Relaxed structures from a DFT study of CH3C(CH2)NC(CH3)N adsorbed on Cu(111)

They can include metastable forms and reference structures, such as a clean host or a free molecule. Learned potentials proposed many of the starting structures, and made any amorphous part.

A slab (C5Cu64H8N2), relaxed in rev-vdW-DF2 with the first 32 atoms held:
79
Lattice="10.2041 0 0 -5.102 8.837 0 0 0 25" pbc="T T F"
Cu 1.276 0.736 6
Cu 3.826 0.736 6
Cu 6.378 0.736 6
Cu 8.929 0.736 6
Cu 0 2.946 6
Cu 2.551 2.946 6
Cu 5.102 2.946 6
Cu 7.653 2.946 6
Cu -1.276 5.155 6
Cu 1.275 5.155 6
Cu 3.826 5.155 6
Cu 6.378 5.155 6
Cu -2.551 7.364 6
Cu 0 7.364 6
Cu 2.551 7.364 6
Cu 5.102 7.364 6
Cu 0 0 8.083
Cu 2.551 0 8.083
Cu 5.102 0 8.083
Cu 7.653 0 8.083
Cu -1.276 2.209 8.083
Cu 1.275 2.209 8.083
Cu 3.826 2.209 8.083
Cu 6.378 2.209 8.083
Cu -2.551 4.418 8.083
Cu 0 4.418 8.083
Cu 2.551 4.418 8.083
Cu 5.102 4.418 8.083
Cu -3.827 6.628 8.083
Cu -1.276 6.628 8.083
Cu 1.276 6.628 8.083
Cu 3.826 6.628 8.083
Cu 5.07 1.503 10.13
Cu -1.304 3.696 10.135
Cu 1.252 3.694 10.136
Cu 6.351 3.69 10.13
Cu -2.578 5.912 10.131
Cu -0.023 5.912 10.139
Cu 5.067 5.891 10.131
Cu -1.302 8.135 10.123
Cu 1.256 8.117 10.145
Cu -0.023 1.459 10.242
Cu 2.505 1.49 10.165
Cu 7.658 1.474 10.184
Cu 3.798 3.736 10.195
Cu 2.538 5.905 10.164
Cu -3.852 8.144 10.162
Cu 3.795 8.126 10.152
Cu 5.141 7.369 12.097
Cu 3.814 0.771 12.194
Cu 6.303 0.79 12.2
Cu -0.043 3.007 12.171
Cu 2.52 2.998 12.192
Cu 5.073 2.977 12.208
Cu 7.614 2.978 12.199
Cu 6.385 5.148 12.171
Cu -1.315 5.186 12.211
Cu 1.2 5.164 12.179
Cu -2.552 7.38 12.16
Cu -0.057 7.395 12.189
Cu 2.421 7.426 12.201
Cu 1.323 0.802 12.399
Cu 8.851 0.772 12.373
Cu 3.798 5.134 12.415
N 3.732 6.781 13.46
N 9.386 0.066 14.268
C 4.331 7.54 14.371
C 1.56 0.501 14.64
H -3.251 8.288 14.569
C 0.22 0.87 14.699
H -1.075 2.603 14.694
H 2.314 1.181 15.037
H 0.633 2.96 15.117
C -0.179 2.225 15.21
H 5.78 6.223 15.269
C 4.945 6.87 15.578
H 4.183 6.217 16.029
H -0.439 2.127 16.279
H 5.303 7.59 16.323

A slab (C5Cu64H8N2), relaxed in rev-vdW-DF2 with the first 32 atoms held:
79
Lattice="10.2041 0 0 -5.102 8.837 0 0 0 25" pbc="T T F"
Cu 1.276 0.736 6
Cu 3.826 0.736 6
Cu 6.378 0.736 6
Cu 8.929 0.736 6
Cu 0 2.946 6
Cu 2.551 2.946 6
Cu 5.102 2.946 6
Cu 7.653 2.946 6
Cu -1.276 5.155 6
Cu 1.275 5.155 6
Cu 3.826 5.155 6
Cu 6.378 5.155 6
Cu -2.551 7.364 6
Cu 0 7.364 6
Cu 2.551 7.364 6
Cu 5.102 7.364 6
Cu 0 0 8.083
Cu 2.551 0 8.083
Cu 5.102 0 8.083
Cu 7.653 0 8.083
Cu -1.276 2.209 8.083
Cu 1.275 2.209 8.083
Cu 3.826 2.209 8.083
Cu 6.378 2.209 8.083
Cu -2.551 4.418 8.083
Cu 0 4.418 8.083
Cu 2.551 4.418 8.083
Cu 5.102 4.418 8.083
Cu -3.827 6.628 8.083
Cu -1.276 6.628 8.083
Cu 1.276 6.628 8.083
Cu 3.826 6.628 8.083
Cu 2.53 1.499 10.147
Cu 5.083 1.492 10.141
Cu -1.301 3.695 10.138
Cu 1.269 3.693 10.148
Cu 6.338 3.693 10.136
Cu -2.591 5.898 10.128
Cu -0.024 5.903 10.143
Cu 2.532 5.909 10.142
Cu 5.068 5.897 10.133
Cu -3.855 8.111 10.141
Cu -1.303 8.113 10.141
Cu 1.252 8.118 10.147
Cu -0.032 1.481 10.158
Cu 7.658 1.473 10.193
Cu 3.765 3.679 10.206
Cu 3.803 8.142 10.192
Cu -0.083 3.049 12.149
Cu 1.267 0.657 12.156
Cu 3.834 0.735 12.18
Cu 6.34 0.754 12.206
Cu 5.064 2.96 12.217
Cu 7.581 2.991 12.193
Cu -1.329 5.197 12.189
Cu 1.25 5.222 12.186
Cu 3.79 5.173 12.213
Cu 6.336 5.167 12.21
Cu 5.068 7.331 12.193
Cu -2.574 7.356 12.186
Cu -0.034 7.383 12.216
Cu 2.512 7.379 12.203
Cu 8.895 0.736 12.41
Cu 2.548 2.995 12.432
N 1.109 2.126 13.411
N 9.406 1.188 14.331
C 0.335 1.872 14.493
H 2.694 7.886 14.741
C 8.455 0.998 15.361
H 8.058 3.066 15.663
C 3.038 8.4 15.659
C 0.829 2.362 15.827
C 7.832 2.036 15.946
H 1.902 2.142 15.904
H 0.717 3.456 15.879
H 3.941 7.864 15.995
H 2.254 8.31 16.422
H 0.28 1.917 16.665
H 7.064 1.872 16.701

A slab (C5Cu64H8N2), relaxed in rev-vdW-DF2 with the first 32 atoms held:
79
Lattice="10.2041 0 0 -5.102 8.837 0 0 0 25" pbc="T T F"
Cu 1.276 0.736 6
Cu 3.826 0.736 6
Cu 6.378 0.736 6
Cu 8.929 0.736 6
Cu 0 2.946 6
Cu 2.551 2.946 6
Cu 5.102 2.946 6
Cu 7.653 2.946 6
Cu -1.276 5.155 6
Cu 1.275 5.155 6
Cu 3.826 5.155 6
Cu 6.378 5.155 6
Cu -2.551 7.364 6
Cu 0 7.364 6
Cu 2.551 7.364 6
Cu 5.102 7.364 6
Cu 0 0 8.083
Cu 2.551 0 8.083
Cu 5.102 0 8.083
Cu 7.653 0 8.083
Cu -1.276 2.209 8.083
Cu 1.275 2.209 8.083
Cu 3.826 2.209 8.083
Cu 6.378 2.209 8.083
Cu -2.551 4.418 8.083
Cu 0 4.418 8.083
Cu 2.551 4.418 8.083
Cu 5.102 4.418 8.083
Cu -3.827 6.628 8.083
Cu -1.276 6.628 8.083
Cu 1.276 6.628 8.083
Cu 3.826 6.628 8.083
Cu -0.021 1.477 10.141
Cu 2.512 1.477 10.144
Cu 5.08 1.488 10.137
Cu 7.631 1.492 10.135
Cu 6.348 3.706 10.129
Cu -2.568 5.903 10.149
Cu 5.08 5.914 10.127
Cu -1.301 8.096 10.137
Cu 3.795 8.11 10.136
Cu -1.308 3.724 10.175
Cu 1.253 3.704 10.158
Cu 3.794 3.691 10.152
Cu -0.019 5.878 10.201
Cu 2.505 5.897 10.182
Cu -3.861 8.148 10.191
Cu 1.236 8.105 10.159
Cu -0.126 2.951 12.135
Cu 3.834 0.734 12.165
Cu 8.851 0.723 12.177
Cu 6.343 0.751 12.215
Cu 2.614 2.953 12.176
Cu 5.095 2.958 12.2
Cu 7.584 2.965 12.186
Cu 3.839 5.184 12.191
Cu 6.325 5.17 12.193
Cu -2.612 7.401 12.183
Cu -0.034 7.386 12.217
Cu 2.524 7.388 12.207
Cu 5.055 7.379 12.203
Cu -1.374 5.248 12.348
Cu 1.313 5.176 12.316
Cu 1.254 0.7 12.386
N 1.14 2.296 13.498
N 0.874 4.484 14.228
C -0.899 6.09 14.285
H -0.169 6.922 14.257
C 1.382 3.17 14.426
C -0.323 4.837 14.683
H -1.817 6.378 14.805
H -0.939 2.863 15.35
H -2.193 4.127 15.478
H 2.615 1.899 15.635
C -1.119 3.923 15.579
C 2.2 2.914 15.655
H 3.018 3.649 15.716
H 1.583 3.042 16.559
H -0.839 4.103 16.631

A slab (C5Cu64H8N2), relaxed in rev-vdW-DF2 with the first 32 atoms held:
79
Lattice="10.2041 0 0 -5.102 8.837 0 0 0 25" pbc="T T F"
Cu 1.276 0.736 6
Cu 3.826 0.736 6
Cu 6.378 0.736 6
Cu 8.929 0.736 6
Cu 0 2.946 6
Cu 2.551 2.946 6
Cu 5.102 2.946 6
Cu 7.653 2.946 6
Cu -1.276 5.155 6
Cu 1.275 5.155 6
Cu 3.826 5.155 6
Cu 6.378 5.155 6
Cu -2.551 7.364 6
Cu 0 7.364 6
Cu 2.551 7.364 6
Cu 5.102 7.364 6
Cu 0 0 8.083
Cu 2.551 0 8.083
Cu 5.102 0 8.083
Cu 7.653 0 8.083
Cu -1.276 2.209 8.083
Cu 1.275 2.209 8.083
Cu 3.826 2.209 8.083
Cu 6.378 2.209 8.083
Cu -2.551 4.418 8.083
Cu 0 4.418 8.083
Cu 2.551 4.418 8.083
Cu 5.102 4.418 8.083
Cu -3.827 6.628 8.083
Cu -1.276 6.628 8.083
Cu 1.276 6.628 8.083
Cu 3.826 6.628 8.083
Cu -0.025 1.504 10.127
Cu 2.528 1.487 10.141
Cu 7.63 1.495 10.139
Cu -1.298 3.71 10.133
Cu 1.246 3.711 10.135
Cu -2.575 5.9 10.143
Cu 2.526 5.898 10.139
Cu 5.077 5.904 10.147
Cu -3.848 8.117 10.144
Cu 1.242 8.103 10.141
Cu 3.804 8.119 10.14
Cu 5.075 1.496 10.158
Cu 3.828 3.679 10.191
Cu 6.33 3.683 10.194
Cu -0.029 5.947 10.206
Cu -1.289 8.104 10.154
Cu 6.441 0.768 12.134
Cu 1.214 0.763 12.19
Cu 3.694 0.773 12.172
Cu 8.926 0.76 12.185
Cu -0.031 2.976 12.211
Cu 2.477 2.988 12.194
Cu 7.665 2.991 12.192
Cu -1.307 5.179 12.215
Cu 1.246 5.179 12.215
Cu 3.795 5.179 12.205
Cu 6.347 5.182 12.204
Cu -2.62 7.356 12.186
Cu 2.559 7.358 12.18
Cu 5.07 7.384 12.217
Cu 5.068 2.975 12.409
Cu -0.03 7.344 12.431
N 5.065 0.187 13.412
N 5.226 2.308 14.33
C 5.242 0.984 14.492
H 4.213 4.779 14.757
C 5.569 3.222 15.352
H 7.555 2.507 15.615
C 4.503 4.226 15.671
C 5.422 0.312 15.826
C 6.791 3.228 15.912
H -0.412 8.334 15.909
H 1.321 8.69 15.873
H 3.59 3.724 16.032
H 4.843 4.95 16.422
H 5.321 1.011 16.664
H 7.058 3.973 16.662

A slab (C5Cu64H8N2), relaxed in rev-vdW-DF2 with the first 32 atoms held:
79
Lattice="10.2041 0 0 -5.102 8.837 0 0 0 25" pbc="T T F"
Cu 1.276 0.736 6
Cu 3.826 0.736 6
Cu 6.378 0.736 6
Cu 8.929 0.736 6
Cu 0 2.946 6
Cu 2.551 2.946 6
Cu 5.102 2.946 6
Cu 7.653 2.946 6
Cu -1.276 5.155 6
Cu 1.275 5.155 6
Cu 3.826 5.155 6
Cu 6.378 5.155 6
Cu -2.551 7.364 6
Cu 0 7.364 6
Cu 2.551 7.364 6
Cu 5.102 7.364 6
Cu 0 0 8.083
Cu 2.551 0 8.083
Cu 5.102 0 8.083
Cu 7.653 0 8.083
Cu -1.276 2.209 8.083
Cu 1.275 2.209 8.083
Cu 3.826 2.209 8.083
Cu 6.378 2.209 8.083
Cu -2.551 4.418 8.083
Cu 0 4.418 8.083
Cu 2.551 4.418 8.083
Cu 5.102 4.418 8.083
Cu -3.827 6.628 8.083
Cu -1.276 6.628 8.083
Cu 1.276 6.628 8.083
Cu 3.826 6.628 8.083
Cu -0.032 1.486 10.127
Cu 2.519 1.498 10.136
Cu 5.077 1.49 10.135
Cu 7.619 1.486 10.131
Cu -1.296 3.693 10.129
Cu 3.801 3.697 10.141
Cu -2.58 5.913 10.129
Cu 2.528 5.907 10.142
Cu -3.849 8.124 10.136
Cu 3.779 8.11 10.147
Cu 1.254 3.729 10.181
Cu 6.357 3.727 10.188
Cu -0.002 5.911 10.194
Cu 5.103 5.904 10.18
Cu -1.294 8.103 10.176
Cu 1.225 8.1 10.187
Cu -1.306 5.101 12.124
Cu 1.225 0.78 12.198
Cu 3.782 0.801 12.187
Cu 6.341 0.775 12.197
Cu 8.888 0.758 12.205
Cu -0.022 2.948 12.185
Cu 2.528 2.949 12.207
Cu 7.62 2.912 12.188
Cu 5.074 2.964 12.208
Cu 3.832 5.155 12.178
Cu -2.653 7.447 12.182
Cu 2.523 7.379 12.218
Cu 5.032 7.42 12.18
Cu 1.342 5.161 12.328
Cu -0.059 7.452 12.324
Cu 6.306 5.173 12.408
N -2.456 5.863 13.541
C 1.903 6.046 14.243
N -0.4 6.697 14.224
H 2.222 7.109 14.23
C -1.78 6.457 14.472
H 2.64 5.417 14.748
C 0.54 5.869 14.665
H -0.796 4.306 15.361
H 0.943 3.908 15.452
C 0.204 4.712 15.57
C -2.363 6.985 15.747
H -3.44 6.785 15.787
H -2.186 8.071 15.81
H 0.233 5.043 16.622
H -1.869 6.528 16.62
